Relaxed structures from a DFT study of an O vacancy in amorphous InGaZnO4 of low density (5.24 g/cm³)

They can include metastable forms and reference structures, such as a clean host or a free molecule. Learned potentials proposed many of the starting structures, and made any amorphous part.

A periodic cell (Ga24In24O95Zn24, charge +2), relaxed in HSE06:
167
Lattice="13.3354 0 0 0 13.3354 0 0 0 13.3354" pbc="T T T"
O 0 4.983 0.011
Ga 10.981 1.276 0.212
O 6.235 8.929 0.204
O 9.247 1.9 0.436
In 12.86 9.824 0.392
O 6.585 0.591 0.49
O 4.541 3.393 0.524
In 1.101 6.622 0.519
O 4.473 11.277 0.52
Zn 7.416 7.323 0.583
Ga 8.95 3.701 0.717
Ga 5.544 4.951 0.65
O 3.085 6.991 0.726
O 10.863 10.006 0.875
Zn 4.941 13.048 0.867
Zn 0.083 3.376 0.985
Zn 6.036 2.337 1.127
O 7.157 4.016 1.106
Ga 1.988 0.897 1.364
O 8.64 12.408 1.434
O 0.016 8.12 1.494
O 1.747 2.685 1.564
O 11.418 0.213 1.684
In 5.67 10.085 1.787
In 10.512 11.679 1.932
O 3.647 0.509 2.012
In 3.362 3.782 2.232
O 12.082 2.861 2.317
O 9.474 4.269 2.398
O 4.876 5.32 2.359
O 7.811 6.779 2.373
O 13.018 10.667 2.444
O 4.163 8.885 2.543
O 0.701 0.262 2.584
In 7.438 0.149 2.674
O 1.943 5.388 2.695
In 3.615 6.876 2.83
Ga 12.436 1.164 2.883
O 5.875 11.999 2.95
O 6.248 1.769 3.029
Zn 7.631 4.929 2.958
O 2.49 11.422 3.091
Ga 13.272 8.919 3.162
Ga 11.037 4.104 3.271
O 7.054 9.472 3.275
Ga 0.748 11.886 3.3
O 12.311 5.443 3.499
Ga 3.036 9.759 3.671
Ga 7.704 7.832 3.852
In 4.046 12.679 3.852
Ga 0.705 4.91 3.954
O 1.571 8.726 3.981
O 10.41 11.396 3.969
O 3.951 3.149 4.172
Ga 5.761 2.786 4.486
O 12.115 8.496 4.475
O 11.989 1.025 4.62
O 6.847 4.235 4.594
O 8.228 0.306 4.676
O 0.759 3.21 4.686
Zn 10.585 9.633 4.816
In 6.52 10.772 4.759
O 3.577 7.148 4.927
O 9.162 8.271 4.937
O 4.207 10.517 4.868
O 10.814 3.584 5.003
Zn 12.182 6.629 5.053
O 6.643 6.928 5.079
O 0.273 11.874 5.084
O 2.866 0.36 5.167
Ga 9.538 12.42 5.215
In 2.509 2.333 5.357
Zn 12.378 2.69 5.609
O 0.733 5.863 5.567
Zn 1.817 7.567 5.613
O 5.598 12.403 5.791
Ga 12.431 13.086 5.819
O 8.249 11.311 5.856
Ga 6.92 0.308 6.074
O 5.872 1.851 6.08
Ga 7.015 5.32 6.114
O 8.852 5.59 6.153
In 5.104 7.795 6.162
Zn 1.719 12.625 6.253
Zn 9.705 3.92 6.439
Ga 9.549 7.222 6.421
O 6.323 9.564 6.515
O 10.787 12.742 6.544
O 11.329 6.874 6.792
O 10.553 9.788 6.898
In 4.491 10.777 6.947
Zn 0.836 4.491 7.036
O 0.286 0.375 7.078
O 0.971 8.365 7.177
O 2.031 2.872 7.304
In 8.313 9.899 7.322
O 12.672 3.023 7.506
O 7.253 4.005 7.501
In 12.228 8.615 7.547
O 3.851 8.825 7.477
O 5.873 6.295 7.551
O 2.586 11.607 7.589
O 7.542 0.455 7.814
O 8.674 7.961 7.88
Zn 11.185 11.396 7.869
Zn 1.449 10.121 8.076
In 6.122 2.278 8.218
O 9.831 3.248 8.222
Ga 0.706 1.718 8.265
O 12.863 10.464 8.437
O 0.861 5.436 8.667
Zn 4.487 5.438 8.745
O 4.633 3.609 8.839
Zn 3.235 2.484 8.949
Ga 8.347 4.096 9.024
In 7.228 7.045 8.983
In 1.611 7.294 8.972
O 4.8 11.063 9.007
Ga 11.609 2.841 9.091
O 7.971 10.941 9.072
O 5.1 0.562 9.152
In 8.919 1.198 9.165
Zn 12.372 5.705 9.16
O 2.187 1.002 9.26
In 3.37 12.68 9.291
O 12.662 7.615 9.415
O 10.867 1.2 9.532
O 3.564 6.829 9.523
In 4.256 8.868 9.563
In 6.428 12.334 9.593
O 2.062 9.23 9.729
O 7.57 2.613 9.792
O 10.781 11.665 9.754
O 13.282 2.192 9.906
O 8.364 5.661 9.944
O 11.485 4.37 10.103
O 6.266 8.425 10.088
Zn 12.515 10.753 10.346
Ga 9.118 11.488 10.402
O 8.195 13.139 10.696
Zn 11.528 13.27 10.778
O 13.297 12.468 10.979
Ga 12.458 7.785 11.253
O 3.069 12.011 11.264
O 6.062 11.285 11.439
Zn 0.351 1.557 11.627
Zn 9.273 6.229 11.635
Zn 1.954 9.152 11.696
O 3.94 9.16 11.745
In 7.113 9.43 11.705
O 11.916 9.489 11.729
O 11.225 6.603 11.766
O 8.814 10.626 11.943
O 0.798 7.623 11.994
Ga 4.384 10.951 12.077
Ga 1.41 12.231 12.082
In 11.686 4.568 12.168
O 8.597 7.904 12.393
O 10.476 13.255 12.403
O 9.674 4.585 12.661
Zn 10.011 9.259 12.67
O 12.265 2.415 12.81
O 1.203 10.58 12.835
In 8.391 0.035 12.861
O 1.421 0.53 12.949
O 5.935 6.342 12.957
Zn 4.546 7.722 13.017

A periodic cell (Ga24In24O95Zn24, charge +2), relaxed in r2SCAN:
167
Lattice="13.3354 0 0 0 13.3354 0 0 0 13.3354" pbc="T T T"
O 13.331 5.018 0.071
O 6.192 8.949 0.145
Ga 11.089 1.219 0.191
In 12.844 9.615 0.221
O 4.669 3.316 0.433
O 6.706 0.505 0.524
O 9.346 1.812 0.489
Ga 5.627 4.915 0.548
Zn 7.378 7.373 0.534
O 4.398 11.355 0.518
In 1.111 6.644 0.586
O 3.124 6.936 0.625
Ga 9.038 3.612 0.703
O 10.884 9.903 0.823
Zn 5.006 13.079 0.894
O 7.235 3.97 1.047
Zn 6.149 2.278 1.122
Zn 0.061 3.483 1.153
O 1.779 2.655 1.371
Ga 2.016 0.825 1.465
O 8.81 12.309 1.502
O 0.045 8.129 1.595
O 11.558 0.155 1.657
In 5.572 10.076 1.737
In 10.724 11.572 1.988
O 3.71 0.547 2.064
In 3.411 3.758 2.071
O 4.919 5.294 2.252
O 7.723 6.754 2.326
O 12.056 2.861 2.362
O 9.536 4.261 2.388
O 4.011 8.899 2.444
O 12.89 10.739 2.401
O 1.972 5.371 2.617
In 7.536 0.05 2.681
In 3.671 6.856 2.745
O 0.76 0.348 2.776
Ga 12.421 1.169 2.922
Zn 7.682 4.889 2.857
O 5.914 11.941 2.928
O 6.314 1.664 3.01
O 2.444 11.43 3.013
Ga 13.162 9.01 3.186
Ga 11.08 4.15 3.313
O 12.361 5.521 3.345
O 6.849 9.358 3.276
Ga 0.708 11.881 3.263
Ga 2.953 9.754 3.646
Ga 7.553 7.753 3.839
In 4.081 12.615 3.826
Ga 0.713 4.926 3.883
O 4.024 3.111 4.011
O 10.432 11.385 4.044
O 1.421 8.898 4.095
Ga 5.796 2.696 4.431
O 6.89 4.135 4.442
O 0.751 3.162 4.459
O 11.981 8.513 4.456
O 11.868 1.04 4.642
O 8.187 0.233 4.752
O 3.502 7.225 4.838
O 4.141 10.539 4.822
In 6.495 10.707 4.775
Zn 12.125 6.647 4.926
O 8.985 8.334 4.875
Zn 10.455 9.619 4.872
O 0.187 11.801 5.044
In 2.518 2.266 5.073
O 11.125 3.786 5.109
O 6.535 6.836 5.148
O 2.924 0.297 5.158
Ga 9.472 12.346 5.279
O 0.713 5.861 5.514
Zn 12.537 2.641 5.63
Zn 1.76 7.623 5.581
O 8.91 5.614 5.781
O 5.581 12.379 5.79
Ga 12.34 13.024 5.758
Ga 7.131 5.206 5.908
O 8.249 11.137 5.889
O 5.937 1.899 6.132
Zn 1.678 12.55 6.101
Ga 6.88 0.284 6.155
Ga 9.377 7.292 6.339
In 4.961 7.707 6.255
O 6.175 9.517 6.542
Zn 10.376 4.681 6.555
O 11.164 6.74 6.64
O 10.75 12.664 6.593
O 0.31 0.461 6.829
Zn 1.138 4.615 6.936
In 4.377 10.772 6.92
O 2.159 2.934 6.977
O 10.401 9.542 6.984
O 0.881 8.304 7.158
In 8.127 9.788 7.446
O 7.095 4.298 7.522
O 3.653 8.846 7.494
O 12.886 3.007 7.648
In 12.135 8.379 7.627
O 2.463 11.637 7.555
O 5.336 6.372 7.821
O 8.378 7.767 7.815
Zn 11.069 11.213 7.822
O 7.556 0.188 7.878
Ga 1.01 1.774 7.867
Zn 1.32 10.13 8.019
In 5.898 2.462 8.243
O 10.069 3.894 8.268
O 12.727 10.337 8.389
O 1.698 5.301 8.624
Ga 8.349 4.208 8.91
Ga 11.57 3.107 8.989
Zn 3.99 5.452 8.979
In 6.912 6.893 9.031
In 1.568 7.385 9
O 4.733 11.157 8.959
In 8.956 1.069 9.149
O 4.46 3.628 9.148
O 5.004 0.678 9.202
O 2.002 1.112 9.242
O 7.894 10.797 9.236
In 3.257 12.761 9.226
O 12.816 7.436 9.395
O 10.934 1.446 9.497
O 7.659 2.611 9.49
In 4.17 8.944 9.585
In 6.378 12.397 9.564
O 1.964 9.395 9.724
O 10.719 11.817 9.66
Zn 3.172 2.547 9.933
O 8.203 5.646 10.019
O 3.393 6.982 9.951
Zn 0.928 4.361 10.067
O 6.181 8.484 10.081
O 12.409 4.006 10.319
Zn 12.441 10.741 10.29
Ga 9.12 11.507 10.415
Zn 11.632 0.05 10.68
O 8.191 13.163 10.688
O 13.287 12.424 10.804
Ga 12.349 7.695 11.131
O 1.895 3.212 11.19
O 3.003 12.138 11.23
O 5.987 11.381 11.429
O 11.729 9.423 11.546
Zn 9.191 6.222 11.631
In 7.068 9.53 11.64
O 11.138 6.507 11.695
Zn 1.89 9.187 11.662
O 3.864 9.261 11.766
Ga 1.305 12.264 12.022
O 8.764 10.801 12.052
Ga 4.295 11.06 12.064
In 11.696 4.542 12.206
O 0.565 7.83 12.19
Zn 0.897 2.094 12.271
O 8.552 7.96 12.329
O 10.576 13.27 12.305
O 9.657 4.494 12.58
Zn 9.943 9.295 12.629
O 1.122 10.614 12.789
O 12.359 2.433 12.893
O 5.961 6.34 12.87
Zn 4.53 7.709 12.868
In 8.508 13.177 12.897
O 1.384 0.411 13.111

A periodic cell (Ga24In24O95Zn24, charge +2), relaxed in HSE06:
167
Lattice="13.3354 0 0 0 13.3354 0 0 0 13.3354" pbc="T T T"
O 13.292 5.025 0.105
Ga 11.077 1.264 0.225
O 6.211 8.934 0.18
In 12.811 9.786 0.268
O 4.612 3.363 0.449
O 6.647 0.583 0.505
O 9.337 1.893 0.492
In 1.105 6.655 0.485
O 4.449 11.322 0.505
Ga 5.586 4.942 0.579
Zn 7.395 7.337 0.565
O 3.091 6.982 0.684
Ga 8.99 3.684 0.76
O 10.841 10.004 0.796
Zn 4.987 13.069 0.87
Zn 6.093 2.334 1.139
O 7.191 4.021 1.093
Zn 0.047 3.491 1.18
O 1.764 2.652 1.373
O 0.015 8.155 1.439
Ga 2.019 0.83 1.466
O 8.731 12.415 1.466
O 11.507 0.177 1.684
In 5.627 10.09 1.754
In 10.602 11.633 1.96
O 3.707 0.532 2.056
In 3.372 3.783 2.094
O 4.88 5.315 2.276
O 12.021 2.855 2.37
O 7.757 6.771 2.359
O 12.928 10.722 2.357
O 9.46 4.268 2.462
O 4.11 8.893 2.497
O 1.951 5.355 2.646
In 7.488 0.125 2.692
O 0.734 0.326 2.728
In 3.633 6.865 2.779
Ga 12.418 1.169 2.931
O 5.903 11.99 2.932
O 6.334 1.77 3.025
Zn 7.583 4.928 2.963
O 2.45 11.424 3
Ga 13.198 8.967 3.087
Ga 0.711 11.871 3.242
Ga 11.031 4.127 3.324
O 6.973 9.454 3.254
O 12.316 5.473 3.408
Ga 2.983 9.761 3.622
Ga 7.609 7.816 3.84
In 4.061 12.622 3.823
Ga 0.693 4.924 3.905
O 3.975 3.11 4.01
O 1.474 8.81 3.961
O 10.411 11.395 4
O 12.011 8.501 4.343
Ga 5.757 2.752 4.468
O 0.714 3.165 4.492
O 6.78 4.239 4.592
O 8.211 0.294 4.728
O 11.916 1.047 4.658
Zn 10.52 9.615 4.849
O 4.14 10.562 4.822
In 6.519 10.759 4.755
Zn 12.104 6.659 4.946
O 3.51 7.203 4.858
O 9.046 8.305 4.915
O 0.206 11.802 5.017
O 2.88 0.308 5.115
In 2.495 2.278 5.098
O 10.97 3.711 5.109
O 6.533 6.916 5.058
Ga 9.509 12.398 5.242
O 0.715 5.866 5.516
Zn 12.478 2.685 5.645
Zn 1.757 7.627 5.555
O 5.602 12.387 5.797
Ga 12.384 13.027 5.761
O 8.242 11.258 5.863
Ga 6.892 0.321 6.12
O 5.83 1.85 6.091
Ga 6.897 5.305 6.126
O 8.719 5.641 6.133
Zn 1.705 12.522 6.104
In 5.018 7.783 6.166
Ga 9.434 7.279 6.403
Zn 9.861 4.217 6.479
O 6.253 9.563 6.501
O 11.212 6.869 6.635
O 10.778 12.694 6.561
O 0.329 0.363 6.9
O 10.474 9.678 6.934
In 4.444 10.797 6.917
O 2.088 2.929 6.982
Zn 1.093 4.624 6.952
O 0.931 8.333 7.143
In 8.222 9.881 7.367
O 7.129 4.002 7.534
O 5.712 6.246 7.54
O 3.784 8.857 7.451
In 12.172 8.453 7.609
O 2.516 11.623 7.553
O 12.816 2.913 7.662
Zn 11.129 11.296 7.848
O 7.489 0.451 7.879
Ga 0.979 1.737 7.875
O 8.531 7.927 7.886
Zn 1.367 10.12 8.034
In 5.956 2.304 8.264
O 9.906 3.62 8.294
O 12.782 10.377 8.405
O 1.541 5.29 8.655
Zn 4.234 5.381 8.84
Ga 11.508 3.025 8.994
O 4.479 3.554 9.035
Ga 8.233 4.13 9.018
In 7.059 7.009 8.977
In 1.591 7.34 8.975
O 4.739 11.133 8.968
O 7.924 10.979 9.083
O 2.026 1.102 9.224
In 8.908 1.152 9.244
In 3.26 12.744 9.234
O 5.007 0.606 9.259
O 12.833 7.513 9.352
O 10.907 1.366 9.542
In 4.216 8.953 9.548
O 3.567 6.932 9.605
In 6.365 12.366 9.61
O 2.046 9.317 9.695
O 10.746 11.75 9.718
O 7.575 2.597 9.764
Zn 3.14 2.596 9.901
O 8.213 5.664 9.983
O 6.23 8.498 10.049
Zn 0.817 4.349 10.094
O 12.301 3.96 10.324
Zn 12.455 10.7 10.312
Ga 9.102 11.503 10.394
O 8.185 13.151 10.736
Zn 11.607 13.332 10.739
O 13.274 12.388 10.883
Ga 12.432 7.64 11.113
O 1.851 3.207 11.164
O 3.023 12.083 11.225
O 6.009 11.3 11.426
Zn 9.22 6.206 11.62
Zn 1.904 9.132 11.641
O 11.857 9.36 11.63
O 11.177 6.487 11.652
O 3.892 9.205 11.744
In 7.081 9.454 11.684
O 0.771 7.567 11.934
O 8.796 10.627 11.926
Ga 1.341 12.235 12.03
Ga 4.317 11.001 12.058
In 11.684 4.534 12.225
Zn 0.914 2.077 12.291
O 8.568 7.893 12.372
O 10.531 13.317 12.357
O 9.665 4.535 12.647
Zn 9.99 9.227 12.604
O 1.156 10.563 12.766
In 8.471 0.043 12.903
O 12.371 2.434 12.921
O 5.938 6.35 12.899
Zn 4.532 7.726 12.951
O 1.438 0.39 13.103

A periodic cell (Ga24In24O95Zn24, charge +2), relaxed in r2SCAN:
167
Lattice="13.3354 0 0 0 13.3354 0 0 0 13.3354" pbc="T T T"
O 6.16 8.94 0.168
Ga 10.829 1.266 0.303
In 12.826 9.676 0.275
O 4.434 3.281 0.448
O 6.537 0.497 0.519
Zn 7.336 7.345 0.542
O 9.069 1.806 0.62
Ga 5.476 4.916 0.569
In 1.045 6.608 0.576
O 4.353 11.317 0.562
Ga 8.89 3.644 0.722
O 3.059 6.93 0.711
O 10.843 9.941 0.844
Zn 13.318 3.284 0.961
Zn 4.882 13.043 1.033
Zn 6.063 2.282 1.105
O 7.069 3.995 1.06
O 1.821 2.644 1.322
O 8.671 12.276 1.509
Ga 2.019 0.764 1.581
O 13.31 8.098 1.577
O 11.36 0.21 1.769
In 5.604 10.101 1.768
In 10.604 11.584 2.009
O 3.698 0.593 2.263
In 3.332 3.777 2.291
O 4.837 5.266 2.288
O 7.769 6.781 2.318
O 9.424 4.245 2.413
O 12.872 10.701 2.423
O 12.122 2.918 2.463
O 4.068 8.892 2.504
In 7.496 0.135 2.679
O 0.647 0.296 2.712
O 1.9 5.35 2.727
In 3.603 6.864 2.813
Zn 7.583 4.947 2.945
Ga 12.349 1.19 2.964
O 6.313 1.776 2.998
O 5.872 11.995 2.964
O 2.417 11.452 3.087
Ga 13.151 8.957 3.189
O 7.002 9.48 3.224
Ga 10.977 4.125 3.344
Ga 0.658 11.851 3.306
O 12.259 5.484 3.516
Ga 2.946 9.76 3.648
Ga 7.627 7.836 3.81
Ga 0.632 4.895 3.985
In 4.066 12.618 3.98
O 3.987 3.109 4.148
O 1.439 8.829 4.059
O 10.37 11.378 4.068
Ga 5.799 2.728 4.477
O 11.991 8.488 4.475
O 0.719 3.143 4.583
O 6.783 4.238 4.555
O 8.21 0.317 4.724
O 11.9 1.064 4.708
O 4.146 10.493 4.849
In 6.519 10.732 4.769
O 6.461 6.932 4.92
O 3.452 7.16 4.894
Zn 10.524 9.629 4.933
O 8.973 8.417 4.981
O 10.833 3.658 5.124
Zn 12.074 6.626 5.072
O 0.127 11.797 5.074
O 2.803 0.28 5.235
In 2.501 2.27 5.241
Ga 9.481 12.409 5.285
O 0.674 5.817 5.635
Zn 1.717 7.592 5.623
Zn 12.404 2.74 5.664
O 8.757 5.69 5.813
O 5.534 12.383 5.798
Ga 12.332 13.053 5.829
Ga 6.93 5.371 6.041
O 8.129 11.409 6.014
Ga 6.918 0.222 6.14
O 5.905 1.809 6.08
In 5.003 7.742 6.164
Zn 1.619 12.47 6.178
Ga 9.402 7.271 6.394
Zn 9.592 4.108 6.453
O 6.248 9.536 6.517
O 10.716 12.741 6.631
O 11.169 6.9 6.73
In 4.421 10.735 6.941
O 0.258 0.29 7.038
O 10.432 9.743 7.01
O 2.108 2.901 7.126
Zn 1.032 4.573 7.098
O 0.884 8.293 7.219
O 7.455 3.996 7.393
O 5.804 6.196 7.427
In 8.209 9.866 7.411
O 3.773 8.791 7.502
O 12.838 2.952 7.648
O 2.474 11.534 7.572
In 12.113 8.471 7.713
O 7.445 0.435 7.938
Ga 0.942 1.704 7.938
O 8.492 7.874 7.89
Zn 11.118 11.35 7.919
Zn 1.312 10.075 8.096
In 6.106 2.363 8.164
O 10.022 3.777 8.333
O 12.744 10.393 8.511
O 1.637 5.169 8.819
O 4.58 3.551 8.856
Ga 11.585 3.115 9.029
Zn 3.873 5.22 9.039
In 6.972 6.971 8.975
In 1.537 7.271 9.043
O 4.746 11.157 8.971
Ga 8.34 4.183 9.052
O 7.885 10.898 9.189
In 3.2 12.682 9.236
O 4.896 0.705 9.31
O 1.978 1.05 9.285
In 8.956 1.144 9.287
O 12.801 7.472 9.444
O 10.943 1.462 9.61
In 4.166 8.921 9.604
In 6.329 12.424 9.626
Zn 3.453 2.295 9.727
O 7.628 2.637 9.729
O 3.524 6.892 9.708
O 2.002 9.274 9.748
O 10.725 11.873 9.766
O 8.171 5.689 10.036
O 6.179 8.483 10.065
O 12.497 3.943 10.368
Zn 1.048 4.096 10.361
Zn 12.421 10.814 10.417
Ga 9.091 11.527 10.426
O 8.118 13.165 10.718
Zn 11.613 0.138 10.874
O 13.238 12.482 11.024
O 2.535 3.286 11.138
Ga 12.346 7.68 11.186
O 2.966 12.005 11.2
O 5.966 11.354 11.47
O 11.725 9.414 11.615
Zn 9.174 6.23 11.67
O 11.135 6.472 11.736
Zn 1.848 9.267 11.692
In 7.043 9.5 11.664
O 3.843 9.221 11.79
O 8.724 10.778 12.042
Ga 4.277 11.026 12.106
Ga 1.366 12.384 12.116
In 11.635 4.481 12.221
O 0.591 7.828 12.192
O 8.523 7.957 12.351
O 10.409 13.302 12.398
O 9.557 4.508 12.607
Zn 9.922 9.301 12.65
Zn 2.674 2.531 12.813
O 1.112 10.685 12.847
O 5.854 6.341 12.913
In 8.338 13.139 12.915
O 12.005 2.505 13.02
Zn 4.466 7.746 12.981
O 1.953 0.495 13.109
O 0.098 4.911 13.282

A periodic cell (Ga24In24O95Zn24, charge +2), relaxed in HSE06:
167
Lattice="13.3354 0 0 0 13.3354 0 0 0 13.3354" pbc="T T T"
O 6.159 8.932 0.184
Ga 10.833 1.29 0.297
In 12.792 9.833 0.314
O 6.49 0.545 0.5
O 4.426 3.303 0.476
In 1.045 6.642 0.459
O 4.384 11.3 0.545
O 9.072 1.852 0.578
Ga 5.467 4.929 0.602
Zn 7.334 7.333 0.555
Ga 8.89 3.683 0.729
O 3.031 6.945 0.738
O 10.81 10.033 0.83
Zn 13.325 3.301 0.984
Zn 4.859 13.038 1.012
Zn 6.058 2.314 1.128
O 7.071 4.019 1.076
O 1.831 2.641 1.334
O 13.308 8.141 1.438
O 8.603 12.356 1.479
Ga 2.012 0.764 1.581
O 11.325 0.22 1.761
In 5.594 10.087 1.774
In 10.492 11.64 1.991
O 3.683 0.563 2.264
In 3.328 3.783 2.316
O 4.811 5.284 2.303
O 7.777 6.787 2.336
O 9.44 4.246 2.422
O 12.91 10.682 2.406
O 12.131 2.899 2.477
O 4.079 8.881 2.524
In 7.432 0.131 2.712
O 0.625 0.268 2.678
O 1.931 5.322 2.796
In 3.564 6.864 2.832
Ga 12.338 1.168 2.958
O 6.312 1.797 3.017
Zn 7.604 4.956 2.969
O 5.849 11.991 2.973
Ga 13.179 8.917 3.109
O 2.416 11.428 3.103
O 6.992 9.495 3.232
Ga 10.994 4.111 3.349
Ga 0.662 11.838 3.304
O 12.277 5.461 3.522
Ga 2.95 9.741 3.662
Ga 7.626 7.852 3.814
Ga 0.641 4.879 4.017
O 1.456 8.754 3.99
O 10.345 11.391 4.035
In 4.045 12.605 3.98
O 3.987 3.099 4.156
O 11.994 8.479 4.375
Ga 5.798 2.745 4.498
O 0.73 3.13 4.611
O 6.784 4.251 4.576
O 8.191 0.31 4.73
O 11.9 1.038 4.698
In 6.503 10.74 4.772
O 6.49 6.943 4.943
O 3.472 7.184 4.909
Zn 10.544 9.625 4.89
O 4.129 10.502 4.865
Zn 12.085 6.647 5.043
O 8.995 8.408 4.958
O 10.845 3.637 5.122
O 0.14 11.792 5.067
O 2.798 0.294 5.215
In 2.513 2.278 5.263
Ga 9.476 12.409 5.278
Zn 1.725 7.579 5.633
Zn 12.41 2.708 5.667
O 0.675 5.81 5.652
O 5.536 12.386 5.799
Ga 12.339 13.036 5.819
O 8.768 5.697 5.888
O 8.133 11.393 5.981
Ga 6.902 0.24 6.148
O 5.891 1.821 6.095
Ga 6.946 5.375 6.066
In 5.026 7.742 6.171
Zn 1.631 12.482 6.177
Ga 9.413 7.302 6.395
Zn 9.65 4.131 6.47
O 6.254 9.547 6.505
O 10.726 12.715 6.609
O 11.182 6.936 6.697
In 4.43 10.727 6.949
O 0.261 0.302 7.012
O 10.45 9.746 6.978
O 2.099 2.902 7.135
Zn 1.02 4.575 7.129
O 0.895 8.286 7.231
O 7.424 3.991 7.417
O 5.843 6.225 7.437
In 8.212 9.892 7.393
O 3.816 8.791 7.51
O 2.485 11.536 7.565
O 12.83 2.928 7.671
In 12.126 8.485 7.694
O 7.438 0.469 7.937
Ga 0.944 1.694 7.939
O 8.509 7.921 7.888
Zn 11.111 11.342 7.927
Zn 1.325 10.067 8.09
In 6.096 2.378 8.178
O 10.018 3.772 8.348
O 12.749 10.393 8.51
O 4.564 3.538 8.878
O 1.605 5.181 8.851
Ga 11.57 3.087 9.043
Ga 8.332 4.184 9.048
In 7.008 6.999 8.966
O 4.747 11.159 8.964
Zn 3.819 5.193 9.085
In 1.502 7.279 9.112
O 7.896 10.98 9.123
In 3.212 12.666 9.232
O 4.9 0.687 9.329
O 1.986 1.022 9.267
In 8.918 1.15 9.302
O 12.759 7.489 9.413
O 10.903 1.438 9.601
In 4.17 8.892 9.602
In 6.319 12.411 9.635
O 7.619 2.649 9.746
O 3.5 6.889 9.708
O 2.02 9.283 9.737
Zn 3.455 2.264 9.753
O 10.72 11.837 9.785
O 8.189 5.703 10.011
O 6.19 8.481 10.066
O 12.476 3.904 10.388
Zn 1.029 4.091 10.38
Zn 12.426 10.796 10.416
Ga 9.07 11.525 10.425
O 8.104 13.166 10.742
Zn 11.584 0.111 10.871
O 2.517 3.261 11.146
O 13.219 12.469 11.065
Ga 12.38 7.657 11.177
O 2.978 12.002 11.197
O 5.973 11.318 11.452
Zn 9.194 6.227 11.655
O 11.161 6.466 11.733
Zn 1.85 9.245 11.683
O 11.814 9.386 11.677
In 7.04 9.464 11.688
O 3.85 9.208 11.783
O 0.746 7.632 11.949
O 8.738 10.673 11.971
Ga 4.287 11.007 12.091
Ga 1.38 12.383 12.105
In 11.642 4.484 12.233
O 8.531 7.922 12.383
O 10.376 13.332 12.402
O 9.575 4.523 12.62
Zn 9.944 9.268 12.644
Zn 2.693 2.54 12.831
O 1.122 10.671 12.825
O 5.837 6.336 12.931
In 8.309 13.3 12.917
O 12.01 2.524 13.041
Zn 4.454 7.737 12.996
O 1.964 0.481 13.114
O 0.086 4.922 13.305
